Relaxed point defects in MgZn4Te5 (P3m1)

Each is one defect in a periodic cell, named by the atoms that it adds and removes. Nearby atoms may have rearranged, and its site needn't be the most stable one. Unless it was free, the lattice is the bulk crystal's, which may come from another functional.

Bi in place of one Te atom (BiMg8Te39Zn32, charge -1), relaxed in r2SCAN+rVV10:
80
Lattice="8.6608 0 0 4.3304 7.5005 0 0 0 35.871" pbc="T T T"
Mg 8.655 0.103 0.03
Mg 6.431 3.795 0.043
Mg 10.844 3.842 0.029
Mg 4.291 0.012 0.062
Te 0.021 0.029 2.769
Te 2.197 3.74 2.764
Te 6.479 3.694 2.778
Te 8.648 7.401 2.815
Zn 4.332 2.421 3.657
Zn 6.456 6.164 3.716
Zn 10.892 6.206 3.705
Zn 8.695 2.475 3.825
Te 4.252 2.319 6.285
Te 6.266 6.24 6.329
Te 10.925 6.465 6.316
Bi 8.726 3.026 6.352
Mg 8.692 0.472 7.26
Mg 6.323 3.685 7.337
Mg 8.56 7.263 7.309
Mg 2.377 3.947 7.355
Te 8.674 7.446 10.137
Te 4.363 7.498 10.119
Te 6.494 3.719 10.166
Te 2.22 3.755 10.171
Zn 4.357 2.443 11.002
Zn 8.697 2.47 10.953
Zn 6.499 6.212 10.999
Zn 10.883 6.241 10.997
Te 4.329 2.49 13.679
Te 8.667 2.534 13.65
Te 6.49 6.263 13.676
Te 10.839 6.275 13.674
Zn 4.326 0.005 14.524
Zn 8.662 0.055 14.514
Zn 6.485 3.772 14.509
Zn 10.828 3.782 14.507
Te 2.187 3.726 17.188
Te 6.516 3.725 17.189
Te 4.353 7.479 17.191
Te 8.682 7.472 17.196
Zn 4.36 2.461 18.052
Zn 8.691 2.462 18.055
Zn 6.524 6.21 18.056
Zn 10.858 6.21 18.055
Te 4.329 2.5 20.719
Te 8.659 2.502 20.72
Te 6.494 6.251 20.722
Te 10.825 6.251 20.721
Zn 4.324 0.014 21.597
Zn 8.654 0.014 21.594
Zn 6.488 3.763 21.596
Zn 10.819 3.763 21.595
Te 2.173 3.723 24.245
Te 6.504 3.724 24.246
Te 4.337 7.475 24.244
Te 8.669 7.473 24.247
Zn 4.346 2.458 25.129
Zn 8.676 2.458 25.13
Zn 6.509 6.209 25.128
Zn 10.843 6.207 25.13
Te 4.308 2.535 27.765
Te 8.641 2.539 27.766
Te 6.473 6.285 27.764
Te 10.809 6.287 27.765
Zn 4.301 0.049 28.653
Zn 8.633 0.058 28.666
Zn 6.465 3.803 28.662
Zn 10.797 3.806 28.665
Te 0.011 0.015 31.29
Te 6.492 3.734 31.285
Te 2.176 3.753 31.288
Te 8.662 7.479 31.277
Zn 4.338 2.458 32.179
Zn 8.676 2.498 32.2
Zn 6.502 6.217 32.178
Zn 10.848 6.238 32.181
Te 4.294 2.508 34.782
Te 8.646 2.612 34.802
Te 6.455 6.292 34.784
Te 10.819 6.344 34.787

Bi in place of one Te atom (BiMg8Te39Zn32, charge +1), loosely relaxed in r2SCAN+rVV10:
80
Lattice="8.6608 0 0 4.3304 7.5005 0 0 0 35.871" pbc="T T T"
Mg 8.667 0.058 0.049
Mg 10.812 3.785 0.045
Mg 4.306 0.05 0.077
Mg 6.485 3.789 0.069
Te 2.183 3.716 2.807
Te 6.513 3.721 2.825
Te 4.35 7.472 2.809
Te 8.675 7.472 2.832
Zn 8.689 2.449 3.702
Zn 4.354 2.454 3.708
Zn 6.518 6.203 3.708
Zn 10.855 6.198 3.692
Te 4.311 2.544 6.325
Te 8.642 2.54 6.319
Te 6.476 6.292 6.325
Te 10.809 6.29 6.313
Mg 4.317 0.038 7.389
Mg 8.642 0.037 7.392
Mg 6.482 3.788 7.392
Mg 10.808 3.791 7.392
Te 2.191 3.716 10.175
Te 6.523 3.714 10.175
Te 4.356 7.465 10.175
Te 8.688 7.464 10.174
Zn 4.367 2.445 11.044
Zn 8.697 2.445 11.047
Zn 6.531 6.196 11.044
Zn 10.863 6.196 11.048
Te 4.33 2.523 13.687
Te 8.659 2.522 13.691
Te 6.494 6.272 13.687
Te 10.826 6.272 13.692
Zn 4.318 0.041 14.54
Zn 8.651 0.04 14.547
Zn 6.484 3.791 14.545
Zn 10.816 3.789 14.545
Te 2.182 3.714 17.2
Te 6.511 3.717 17.199
Te 4.35 7.468 17.201
Te 8.68 7.466 17.194
Zn 4.357 2.444 18.046
Zn 8.684 2.45 18.046
Zn 6.526 6.198 18.043
Zn 10.853 6.196 18.038
Te 4.315 2.502 20.71
Te 8.642 2.508 20.707
Te 6.486 6.257 20.706
Te 10.804 6.26 20.699
Zn 8.636 0.017 21.526
Zn 6.464 3.776 21.548
Zn 10.799 3.779 21.534
Zn 4.306 0.022 21.56
Te 2.155 3.725 24.2
Te 6.465 3.737 24.22
Te 4.326 7.473 24.187
Te 8.672 7.466 24.234
Zn 4.312 2.454 25.044
Zn 8.624 2.46 25.044
Zn 6.493 6.226 25.047
Zn 10.853 6.199 25.068
Bi 8.785 2.447 27.708
Te 4.226 2.486 27.732
Te 10.845 6.302 27.741
Te 6.503 6.355 27.725
Zn 4.365 0.02 28.711
Zn 8.579 0.03 28.768
Zn 10.701 3.945 28.798
Zn 6.028 4.057 28.786
Te 6.571 3.703 31.279
Te 8.7 7.473 31.317
Te 2.245 3.76 31.373
Te 4.368 7.412 31.36
Zn 4.41 2.444 32.217
Zn 8.791 2.396 32.195
Zn 6.567 6.18 32.223
Zn 10.851 6.226 32.287
Te 4.327 2.543 34.818
Te 8.641 2.552 34.797
Te 6.491 6.285 34.821
Te 10.811 6.309 34.874

Bi in place of one Te atom (BiMg8Te39Zn32, atomic moments summing to 0.6 μB), relaxed in r2SCAN+rVV10:
80
Lattice="8.6608 0 0 4.3304 7.5005 0 0 0 35.871" pbc="T T T"
Mg 4.282 0.002 0.013
Te 2.214 3.786 2.726
Te 0.044 0.035 2.767
Te 6.449 3.668 2.777
Te 8.622 7.41 2.807
Zn 4.291 2.413 3.644
Zn 10.881 6.252 3.641
Zn 8.698 2.513 3.667
Zn 6.456 6.139 3.697
Bi 8.858 3.14 6.242
Te 3.987 2.319 6.308
Te 10.924 6.731 6.262
Te 6.273 6.001 6.353
Mg 8.796 0.47 7.316
Mg 6.266 3.393 7.437
Mg 8.487 7.257 7.367
Mg 11.11 4.309 7.485
Te 0.056 0.003 10.119
Te 6.51 3.697 10.184
Te 2.23 3.767 10.196
Te 8.687 7.454 10.155
Zn 8.712 2.455 11.038
Zn 6.526 6.206 11.036
Zn 4.367 2.437 11.073
Zn 10.892 6.246 11.068
Te 4.33 2.508 13.705
Te 8.675 2.538 13.682
Te 6.493 6.267 13.679
Te 10.844 6.298 13.702
Zn 4.318 0.027 14.575
Zn 8.671 0.061 14.572
Zn 6.489 3.788 14.562
Zn 10.828 3.806 14.562
Te 2.191 3.72 17.208
Te 6.519 3.715 17.208
Te 4.358 7.473 17.214
Te 8.683 7.459 17.215
Zn 4.363 2.443 18.083
Zn 8.696 2.451 18.089
Zn 6.526 6.193 18.091
Zn 10.863 6.197 18.088
Te 4.331 2.503 20.728
Te 8.662 2.506 20.731
Te 6.495 6.253 20.732
Te 10.827 6.255 20.731
Zn 4.321 0.02 21.601
Zn 8.652 0.023 21.601
Zn 6.486 3.769 21.603
Zn 10.819 3.771 21.601
Te 2.171 3.733 24.243
Te 6.499 3.731 24.244
Te 4.336 7.483 24.243
Te 8.666 7.481 24.243
Zn 4.341 2.463 25.114
Zn 8.674 2.464 25.113
Zn 6.507 6.213 25.112
Zn 10.839 6.214 25.113
Te 4.309 2.534 27.754
Te 8.645 2.537 27.753
Te 6.473 6.284 27.753
Te 10.809 6.287 27.753
Zn 4.3 0.05 28.616
Zn 8.633 0.058 28.627
Zn 6.466 3.802 28.621
Zn 10.798 3.807 28.63
Te 0.012 0.012 31.272
Te 6.496 3.735 31.263
Te 2.179 3.757 31.274
Te 8.661 7.48 31.255
Zn 4.34 2.458 32.125
Zn 8.678 2.493 32.148
Zn 6.503 6.218 32.13
Zn 10.845 6.244 32.139
Te 4.293 2.495 34.762
Te 8.656 2.611 34.784
Te 6.456 6.269 34.769
Te 10.827 6.365 34.778
Mg 8.677 0.104 35.849
Mg 10.853 3.853 35.819
Mg 6.434 3.767 35.859

Ag in place of one Mg atom (AgMg7Te40Zn32, charge -1), loosely relaxed in r2SCAN+rVV10:
80
Lattice="8.6608 0 0 4.3304 7.5005 0 0 0 35.871" pbc="T T T"
Mg 4.32 0.04 0.03
Mg 8.653 0.038 0.04
Mg 6.484 3.79 0.028
Mg 10.817 3.789 0.025
Te 2.19 3.714 2.772
Te 6.512 3.722 2.775
Te 4.349 7.469 2.781
Te 8.681 7.466 2.776
Zn 4.362 2.445 3.691
Zn 8.69 2.453 3.704
Zn 6.529 6.197 3.721
Zn 10.854 6.19 3.711
Te 4.329 2.52 6.306
Te 8.656 2.536 6.282
Te 6.441 6.311 6.293
Te 10.842 6.268 6.289
Mg 6.52 3.814 7.294
Mg 10.801 3.782 7.315
Mg 8.657 7.47 7.286
Ag 8.609 0.086 7.484
Te 6.511 3.735 10.134
Te 8.67 7.472 10.128
Te 2.17 3.736 10.152
Te 4.342 7.481 10.212
Zn 4.35 2.458 10.965
Zn 8.677 2.451 11.01
Zn 6.501 6.22 10.999
Zn 10.857 6.224 11.007
Te 4.315 2.528 13.661
Te 8.644 2.536 13.691
Te 6.484 6.278 13.684
Te 10.803 6.279 13.689
Zn 4.303 0.05 14.529
Zn 8.636 0.046 14.518
Zn 6.466 3.797 14.528
Zn 10.806 3.795 14.526
Te 2.172 3.73 17.203
Te 6.499 3.73 17.205
Te 4.337 7.479 17.199
Te 8.667 7.483 17.206
Zn 4.343 2.463 18.071
Zn 8.675 2.46 18.062
Zn 6.509 6.212 18.066
Zn 10.841 6.212 18.063
Te 4.319 2.514 20.733
Te 8.649 2.514 20.728
Te 6.484 6.264 20.73
Te 10.814 6.265 20.728
Zn 4.309 0.031 21.597
Zn 8.639 0.032 21.596
Zn 6.475 3.782 21.597
Zn 10.804 3.783 21.597
Te 2.17 3.728 24.248
Te 6.501 3.728 24.248
Te 4.336 7.478 24.247
Te 8.666 7.478 24.248
Zn 4.344 2.458 25.124
Zn 8.675 2.458 25.124
Zn 6.509 6.209 25.124
Zn 10.84 6.209 25.124
Te 4.317 2.522 27.764
Te 8.648 2.522 27.764
Te 6.482 6.273 27.763
Te 10.814 6.272 27.764
Zn 4.308 0.04 28.65
Zn 8.638 0.04 28.652
Zn 6.473 3.79 28.651
Zn 10.803 3.79 28.653
Te 2.179 3.727 31.282
Te 6.51 3.726 31.28
Te 4.344 7.477 31.281
Te 8.675 7.475 31.279
Zn 4.354 2.455 32.17
Zn 8.684 2.456 32.176
Zn 6.518 6.207 32.174
Zn 10.85 6.208 32.176
Te 4.319 2.54 34.78
Te 8.647 2.538 34.785
Te 6.483 6.293 34.784
Te 10.815 6.294 34.786

Ag in place of one Mg atom (AgMg7Te40Zn32, charge +1), loosely relaxed in r2SCAN+rVV10:
80
Lattice="8.6608 0 0 4.3304 7.5005 0 0 0 35.871" pbc="T T T"
Mg 4.315 0.124 0.019
Mg 6.468 3.835 -0.002
Mg 10.774 3.791 0.027
Ag 8.6 0.065 0.052
Te 6.484 3.73 2.772
Te 10.81 3.728 2.793
Te 8.649 7.477 2.78
Te 12.956 7.494 2.781
Zn 8.665 2.445 3.693
Zn 4.331 2.459 3.663
Zn 6.483 6.203 3.67
Zn 10.847 6.198 3.698
Te 4.291 2.562 6.29
Te 8.615 2.566 6.314
Te 6.448 6.313 6.289
Te 10.778 6.304 6.316
Mg 4.284 0.068 7.386
Mg 8.616 0.063 7.391
Mg 6.448 3.814 7.39
Mg 10.791 3.801 7.391
Te 2.188 3.714 10.174
Te 6.517 3.716 10.173
Te 4.352 7.465 10.174
Te 8.68 7.466 10.17
Zn 4.364 2.443 11.059
Zn 8.694 2.444 11.056
Zn 6.53 6.194 11.059
Zn 10.859 6.194 11.054
Te 4.33 2.523 13.697
Te 8.661 2.523 13.696
Te 6.495 6.273 13.698
Te 10.826 6.274 13.695
Zn 4.32 0.043 14.569
Zn 8.65 0.044 14.569
Zn 6.485 3.793 14.569
Zn 10.815 3.794 14.568
Te 2.19 3.708 17.211
Te 6.521 3.708 17.212
Te 4.356 7.458 17.212
Te 8.687 7.458 17.212
Zn 4.368 2.435 18.084
Zn 8.699 2.434 18.084
Zn 6.534 6.185 18.083
Zn 10.864 6.185 18.084
Te 4.335 2.506 20.728
Te 8.666 2.506 20.728
Te 6.5 6.256 20.727
Te 10.831 6.256 20.728
Zn 4.325 0.026 21.594
Zn 8.656 0.026 21.595
Zn 6.49 3.777 21.594
Zn 10.821 3.776 21.596
Te 2.195 3.71 24.243
Te 6.524 3.715 24.241
Te 4.358 7.461 24.242
Te 8.688 7.459 24.241
Zn 4.375 2.438 25.107
Zn 8.7 2.441 25.107
Zn 6.534 6.193 25.115
Zn 10.865 6.19 25.108
Te 4.327 2.518 27.754
Te 8.651 2.52 27.753
Te 6.49 6.273 27.763
Te 10.822 6.274 27.754
Zn 4.315 0.041 28.632
Zn 8.642 0.044 28.632
Zn 6.478 3.792 28.628
Zn 10.809 3.79 28.605
Te 2.197 3.703 31.243
Te 6.523 3.708 31.272
Te 4.344 7.473 31.276
Te 8.693 7.462 31.276
Zn 4.367 2.441 32.133
Zn 6.528 6.189 32.127
Zn 8.715 2.455 32.164
Zn 10.869 6.159 32.154
Te 6.452 6.355 34.733
Te 4.305 2.594 34.756
Te 8.647 2.555 34.762
Te 10.794 6.26 34.761

Ag in place of one Mg atom (AgMg7Te40Zn32, atomic moments summing to 0.6 μB), loosely relaxed in r2SCAN+rVV10:
80
Lattice="8.6608 0 0 4.3304 7.5005 0 0 0 35.871" pbc="T T T"
Mg 4.326 0.075 0.008
Mg 10.81 3.781 0.012
Ag 8.612 0.076 0.054
Te 2.179 3.723 2.786
Te 6.518 3.725 2.774
Te 4.345 7.48 2.792
Te 8.68 7.464 2.778
Zn 4.359 2.452 3.635
Zn 8.692 2.437 3.671
Zn 6.504 6.207 3.661
Zn 10.878 6.204 3.667
Te 4.319 2.536 6.277
Te 8.647 2.547 6.305
Te 6.482 6.288 6.294
Te 10.81 6.289 6.3
Mg 4.317 0.04 7.369
Mg 8.65 0.04 7.367
Mg 6.477 3.786 7.37
Mg 10.824 3.784 7.369
Te 2.18 3.725 10.16
Te 6.509 3.725 10.16
Te 4.345 7.475 10.159
Te 8.674 7.477 10.16
Zn 4.353 2.457 11.046
Zn 8.684 2.455 11.04
Zn 6.518 6.206 11.043
Zn 10.849 6.207 11.041
Te 4.317 2.531 13.689
Te 8.648 2.53 13.685
Te 6.483 6.281 13.687
Te 10.813 6.281 13.686
Zn 4.309 0.048 14.561
Zn 8.639 0.049 14.56
Zn 6.474 3.799 14.561
Zn 10.803 3.799 14.561
Te 2.169 3.733 17.21
Te 6.5 3.733 17.21
Te 4.334 7.484 17.209
Te 8.665 7.483 17.21
Zn 4.342 2.464 18.083
Zn 8.673 2.464 18.084
Zn 6.507 6.214 18.083
Zn 10.838 6.214 18.084
Te 4.316 2.519 20.731
Te 8.648 2.518 20.732
Te 6.482 6.268 20.731
Te 10.813 6.268 20.732
Zn 4.307 0.036 21.599
Zn 8.637 0.036 21.601
Zn 6.472 3.786 21.6
Zn 10.802 3.786 21.602
Te 2.171 3.728 24.249
Te 6.501 3.73 24.246
Te 4.336 7.478 24.247
Te 8.665 7.478 24.245
Zn 4.346 2.458 25.117
Zn 8.673 2.459 25.117
Zn 6.509 6.21 25.12
Zn 10.839 6.211 25.118
Te 4.316 2.516 27.762
Te 8.643 2.519 27.761
Te 6.483 6.271 27.767
Te 10.814 6.273 27.764
Zn 4.308 0.036 28.64
Zn 8.64 0.038 28.642
Zn 6.47 3.786 28.633
Zn 10.801 3.787 28.619
Te 2.197 3.708 31.254
Te 6.52 3.712 31.273
Te 4.345 7.476 31.282
Te 8.687 7.463 31.282
Zn 4.364 2.447 32.137
Zn 6.519 6.195 32.13
Zn 10.861 6.173 32.147
Zn 8.706 2.463 32.158
Te 4.325 2.554 34.767
Te 8.68 2.554 34.757
Te 6.462 6.302 34.752
Te 10.824 6.256 34.758
Mg 6.498 3.777 35.866

Sn in place of one Te atom (Mg8SnTe39Zn32, charge -2), relaxed in r2SCAN+rVV10:
80
Lattice="8.6608 0 0 4.3304 7.5005 0 0 0 35.871" pbc="T T T"
Mg 4.318 0.037 0.005
Mg 8.649 0.037 0.005
Mg 6.484 3.788 0.004
Mg 10.813 3.788 0.004
Te 2.177 3.723 2.772
Te 6.516 3.721 2.773
Te 4.348 7.471 2.773
Te 8.679 7.467 2.774
Zn 8.688 2.447 3.691
Zn 4.355 2.452 3.667
Zn 6.52 6.201 3.686
Zn 10.856 6.2 3.691
Te 4.31 2.548 6.262
Te 8.642 2.531 6.289
Te 6.477 6.291 6.282
Te 10.815 6.293 6.288
Mg 8.65 0.034 7.443
Mg 4.316 0.052 7.394
Mg 6.475 3.786 7.399
Mg 10.811 3.787 7.407
Te 2.19 3.704 10.134
Te 6.504 3.701 10.124
Te 8.683 7.486 10.118
Te 4.353 7.458 10.164
Zn 4.361 2.445 11.123
Zn 8.688 2.46 11.094
Zn 6.563 6.172 11.086
Zn 10.833 6.178 11.088
Te 4.317 2.537 13.715
Te 8.646 2.507 13.664
Te 6.484 6.279 13.656
Te 10.816 6.284 13.659
Zn 4.305 0.022 14.591
Zn 6.507 3.816 14.611
Zn 10.767 3.818 14.625
Zn 8.633 0.041 14.736
Te 6.545 3.737 17.229
Te 10.787 3.745 17.247
Sn 4.371 7.417 17.244
Te 8.681 7.464 17.208
Zn 8.675 2.295 17.946
Zn 4.337 2.478 17.944
Zn 6.44 6.26 17.972
Zn 10.953 6.271 17.966
Te 4.324 2.507 20.708
Te 8.648 2.531 20.734
Te 10.795 6.248 20.742
Te 6.498 6.251 20.74
Zn 8.638 0.028 21.477
Zn 10.803 3.771 21.545
Zn 4.31 0.015 21.556
Zn 6.485 3.776 21.553
Te 4.337 7.477 24.237
Te 2.173 3.727 24.267
Te 6.495 3.723 24.277
Te 8.664 7.488 24.28
Zn 4.336 2.467 25.103
Zn 8.673 2.454 25.073
Zn 6.5 6.215 25.081
Zn 10.842 6.218 25.075
Te 4.316 2.519 27.796
Te 8.646 2.519 27.78
Te 6.478 6.27 27.785
Te 10.812 6.27 27.781
Zn 4.306 0.031 28.621
Zn 8.636 0.036 28.621
Zn 6.475 3.787 28.622
Zn 10.8 3.787 28.621
Te 2.176 3.73 31.296
Te 6.509 3.729 31.298
Te 4.343 7.48 31.296
Te 8.673 7.477 31.298
Zn 4.351 2.461 32.147
Zn 6.515 6.212 32.149
Zn 10.847 6.212 32.15
Zn 8.681 2.462 32.15
Te 4.316 2.54 34.796
Te 8.645 2.54 34.796
Te 6.481 6.291 34.795
Te 10.811 6.291 34.796

Sn in place of one Te atom (Mg8SnTe39Zn32), relaxed in r2SCAN+rVV10:
80
Lattice="8.6608 0 0 4.3304 7.5005 0 0 0 35.871" pbc="T T T"
Mg 6.401 3.693 0.008
Mg 10.886 3.884 -0.003
Mg 8.717 0.14 0.071
Mg 8.598 7.432 0.062
Te 6.287 3.624 2.791
Te 10.818 3.92 2.78
Te 8.732 0.242 2.878
Te 8.546 7.373 2.87
Zn 4.103 2.385 3.684
Zn 6.345 6.089 3.721
Zn 10.909 6.414 3.681
Zn 8.594 2.772 3.861
Sn 8.759 3.705 6.298
Te 11.105 7.143 6.333
Te 3.562 2.117 6.358
Te 6.194 5.585 6.383
Mg 6.226 2.681 7.339
Mg 8.494 6.926 7.298
Mg 9.071 0.946 7.383
Mg 11.175 4.559 7.479
Te 6.505 3.578 10.059
Te 2.265 3.741 10.149
Te 8.702 7.379 10.08
Te 4.452 7.487 10.058
Zn 4.38 2.383 11.033
Zn 8.715 2.436 11.01
Zn 6.557 6.097 10.952
Zn 10.914 6.215 11.013
Te 8.694 2.516 13.648
Te 6.506 6.208 13.611
Te 4.339 2.459 13.664
Te 10.865 6.274 13.65
Zn 0.036 0.028 14.519
Zn 6.495 3.744 14.526
Zn 2.19 3.784 14.519
Zn 8.654 7.48 14.526
Te 2.196 3.708 17.171
Te 6.52 3.696 17.173
Te 8.683 7.439 17.175
Te 4.364 7.457 17.17
Zn 4.364 2.424 18.053
Zn 8.699 2.437 18.057
Zn 6.528 6.177 18.063
Zn 10.866 6.186 18.058
Te 4.331 2.492 20.706
Te 8.665 2.496 20.708
Te 6.497 6.243 20.712
Te 10.829 6.247 20.708
Zn 4.323 0.01 21.595
Zn 8.655 0.014 21.594
Zn 6.487 3.759 21.594
Zn 10.821 3.763 21.593
Te 2.181 3.716 24.243
Te 6.509 3.712 24.244
Te 4.347 7.468 24.242
Te 8.675 7.463 24.245
Zn 4.353 2.445 25.128
Zn 8.686 2.448 25.126
Zn 6.518 6.195 25.125
Zn 10.852 6.198 25.124
Te 4.329 2.49 27.777
Te 8.668 2.505 27.774
Te 6.492 6.241 27.774
Te 10.835 6.253 27.772
Zn 4.322 0.003 28.649
Zn 8.658 0.024 28.658
Zn 6.486 3.758 28.656
Zn 10.822 3.774 28.661
Te 2.195 3.73 31.309
Te 6.51 3.696 31.302
Te 8.68 7.435 31.295
Te 4.367 7.484 31.306
Zn 4.353 2.415 32.162
Zn 8.7 2.461 32.195
Zn 6.52 6.179 32.179
Zn 10.877 6.215 32.189
Te 4.257 2.424 34.8
Te 8.681 2.632 34.832
Te 6.43 6.213 34.824
Te 10.866 6.398 34.831

Sn in place of one Te atom (Mg8SnTe39Zn32, charge +2), relaxed in r2SCAN+rVV10:
80
Lattice="8.6608 0 0 4.3304 7.5005 0 0 0 35.871" pbc="T T T"
Mg 4.313 0.091 0.02
Mg 8.657 0.081 0.015
Mg 6.487 3.831 0.012
Mg 10.802 3.824 0.013
Te 2.185 3.719 2.786
Te 6.519 3.721 2.783
Te 4.354 7.474 2.786
Te 8.68 7.474 2.791
Zn 8.692 2.449 3.679
Zn 4.362 2.451 3.678
Zn 6.526 6.198 3.677
Zn 10.859 6.199 3.67
Te 4.319 2.553 6.303
Te 8.651 2.551 6.304
Te 6.484 6.301 6.303
Te 10.815 6.303 6.297
Mg 4.322 0.052 7.381
Mg 8.65 0.052 7.387
Mg 6.487 3.803 7.384
Mg 10.816 3.806 7.385
Te 2.174 3.713 10.176
Te 6.508 3.714 10.174
Te 4.34 7.462 10.178
Te 8.672 7.463 10.173
Zn 4.352 2.443 11.041
Zn 8.681 2.441 11.049
Zn 6.518 6.193 11.045
Zn 10.843 6.192 11.048
Te 4.317 2.53 13.695
Te 8.649 2.532 13.702
Te 6.485 6.281 13.7
Te 10.809 6.283 13.705
Zn 8.639 0.05 14.548
Zn 4.306 0.054 14.549
Zn 6.471 3.8 14.544
Zn 10.807 3.799 14.548
Te 2.169 3.718 17.213
Te 6.497 3.715 17.213
Te 4.332 7.463 17.212
Te 8.659 7.47 17.225
Zn 8.673 2.448 18.037
Zn 6.504 6.194 18.049
Zn 10.834 6.2 18.047
Zn 4.342 2.454 18.052
Te 4.316 2.525 20.741
Te 8.648 2.507 20.714
Te 6.485 6.253 20.732
Te 10.804 6.277 20.718
Zn 8.643 0.023 21.525
Zn 10.793 3.791 21.521
Zn 4.299 0.037 21.562
Zn 6.489 3.766 21.553
Te 2.17 3.729 24.226
Te 4.33 7.444 24.216
Te 8.66 7.47 24.222
Te 6.507 3.707 24.265
Zn 8.676 2.437 24.948
Zn 4.334 2.443 25.065
Zn 6.511 6.208 25.063
Zn 10.818 6.214 25.074
Sn 8.942 2.408 27.704
Te 4.2 2.502 27.726
Te 6.513 6.331 27.713
Te 10.825 6.363 27.706
Zn 8.592 0.024 28.639
Zn 4.35 0.042 28.708
Zn 10.707 4.017 28.702
Zn 5.952 4.084 28.818
Te 6.575 3.717 31.272
Te 2.24 3.777 31.294
Te 4.377 7.454 31.265
Te 8.702 7.495 31.303
Zn 8.805 2.417 32.169
Zn 4.404 2.47 32.181
Zn 6.557 6.21 32.178
Zn 10.869 6.248 32.218
Te 4.314 2.591 34.781
Te 8.641 2.576 34.764
Te 6.487 6.331 34.779
Te 10.807 6.337 34.812

Sn in place of one Te atom (Mg8SnTe39Zn32, charge -1, atomic moments summing to 0.5 μB), relaxed in r2SCAN+rVV10:
80
Lattice="8.6608 0 0 4.3304 7.5005 0 0 0 35.871" pbc="T T T"
Mg 8.7 0.12 0.088
Mg 6.416 3.718 0.102
Mg 2.234 3.85 0.062
Mg 8.61 7.449 0.112
Te 8.744 0.172 2.839
Te 2.238 3.826 2.806
Te 6.405 3.608 2.852
Te 8.598 7.345 2.875
Zn 10.944 6.309 3.717
Zn 4.242 2.351 3.783
Zn 6.382 6.091 3.757
Zn 8.715 2.647 3.965
Te 11.01 6.977 6.297
Te 3.843 2.065 6.4
Sn 8.84 3.462 6.404
Te 6.023 5.907 6.39
Mg 8.961 0.772 7.258
Mg 6.267 3.088 7.306
Mg 2.64 4.413 7.296
Mg 8.516 6.57 7.268
Te 0.069 0.035 10.078
Te 6.497 3.681 10.113
Te 2.27 3.797 10.101
Te 8.681 7.401 10.058
Zn 8.732 2.506 10.928
Zn 4.36 2.415 10.958
Zn 6.515 6.194 10.951
Zn 10.895 6.257 10.981
Te 4.322 2.499 13.649
Te 8.674 2.563 13.627
Te 6.484 6.271 13.641
Te 10.842 6.303 13.654
Zn 4.313 0.025 14.513
Zn 8.664 0.082 14.499
Zn 6.476 3.788 14.494
Zn 10.832 3.811 14.499
Te 2.178 3.74 17.181
Te 6.5 3.73 17.178
Te 4.341 7.496 17.181
Te 8.666 7.476 17.187
Zn 4.344 2.461 18.052
Zn 8.678 2.475 18.055
Zn 6.505 6.211 18.053
Zn 10.847 6.22 18.055
Te 4.314 2.514 20.72
Te 8.645 2.521 20.721
Te 6.477 6.264 20.721
Te 10.811 6.268 20.722
Zn 4.303 0.032 21.601
Zn 8.635 0.037 21.599
Zn 6.467 3.782 21.604
Zn 10.801 3.785 21.601
Te 2.169 3.723 24.255
Te 6.497 3.72 24.257
Te 4.334 7.475 24.252
Te 8.663 7.47 24.256
Zn 4.341 2.451 25.145
Zn 8.674 2.454 25.144
Zn 6.505 6.202 25.143
Zn 10.841 6.204 25.142
Te 4.317 2.495 27.787
Te 8.653 2.505 27.786
Te 6.481 6.248 27.786
Te 10.821 6.252 27.784
Zn 4.312 0.009 28.675
Zn 8.642 0.025 28.689
Zn 6.474 3.764 28.681
Zn 10.807 3.773 28.689
Te 2.191 3.718 31.32
Te 6.508 3.698 31.311
Te 8.673 7.431 31.305
Te 4.356 7.479 31.321
Zn 4.357 2.409 32.196
Zn 8.693 2.459 32.24
Zn 6.515 6.176 32.219
Zn 10.866 6.202 32.224
Te 4.292 2.439 34.809
Te 8.676 2.626 34.849
Te 6.444 6.222 34.835
Te 10.854 6.359 34.838

Sn in place of one Te atom (Mg8SnTe39Zn32, charge +1, atomic moments summing to 0.6 μB), relaxed in r2SCAN+rVV10:
80
Lattice="8.6608 0 0 4.3304 7.5005 0 0 0 35.871" pbc="T T T"
Mg 4.311 0.047 0.043
Mg 8.667 0.052 0.031
Mg 6.487 3.79 0.037
Mg 10.812 3.784 0.026
Te 2.188 3.709 2.794
Te 6.52 3.713 2.801
Te 4.357 7.466 2.796
Te 8.682 7.464 2.806
Zn 4.362 2.446 3.693
Zn 8.694 2.443 3.691
Zn 6.526 6.194 3.694
Zn 10.86 6.192 3.678
Te 4.316 2.54 6.312
Te 8.648 2.538 6.31
Te 6.48 6.288 6.314
Te 10.813 6.287 6.301
Mg 4.322 0.034 7.381
Mg 8.647 0.035 7.385
Mg 6.485 3.784 7.385
Mg 10.813 3.789 7.385
Te 2.183 3.722 10.17
Te 6.514 3.721 10.17
Te 4.348 7.472 10.169
Te 8.68 7.47 10.168
Zn 4.357 2.451 11.036
Zn 8.688 2.452 11.04
Zn 6.523 6.203 11.038
Zn 10.853 6.202 11.041
Te 4.318 2.531 13.684
Te 8.648 2.531 13.688
Te 6.484 6.281 13.686
Te 10.812 6.281 13.69
Zn 4.308 0.05 14.533
Zn 8.64 0.047 14.534
Zn 6.473 3.799 14.533
Zn 10.806 3.797 14.535
Te 2.171 3.726 17.2
Te 6.5 3.726 17.197
Te 4.336 7.475 17.197
Te 8.664 7.477 17.2
Zn 4.345 2.459 18.043
Zn 8.672 2.458 18.035
Zn 6.508 6.207 18.042
Zn 10.837 6.209 18.039
Te 4.321 2.51 20.724
Te 8.648 2.51 20.707
Te 6.488 6.253 20.72
Te 10.81 6.268 20.71
Zn 8.644 0.024 21.531
Zn 10.802 3.781 21.529
Zn 4.307 0.026 21.562
Zn 6.482 3.77 21.558
Te 2.174 3.739 24.218
Te 4.33 7.464 24.21
Te 8.668 7.475 24.229
Te 6.498 3.733 24.256
Zn 8.666 2.457 24.996
Zn 4.333 2.456 25.057
Zn 6.507 6.226 25.07
Zn 10.834 6.215 25.088
Sn 8.934 2.415 27.7
Te 4.205 2.483 27.733
Te 6.517 6.332 27.729
Te 10.847 6.346 27.732
Zn 4.368 0.016 28.713
Zn 8.592 0.058 28.682
Zn 10.702 3.993 28.732
Zn 5.952 4.076 28.81
Te 6.576 3.692 31.274
Te 2.24 3.756 31.324
Te 4.364 7.424 31.302
Te 8.696 7.47 31.315
Zn 4.406 2.449 32.194
Zn 8.803 2.391 32.179
Zn 6.548 6.177 32.191
Zn 10.856 6.221 32.25
Te 4.324 2.546 34.798
Te 8.643 2.547 34.78
Te 6.487 6.286 34.795
Te 10.816 6.305 34.844
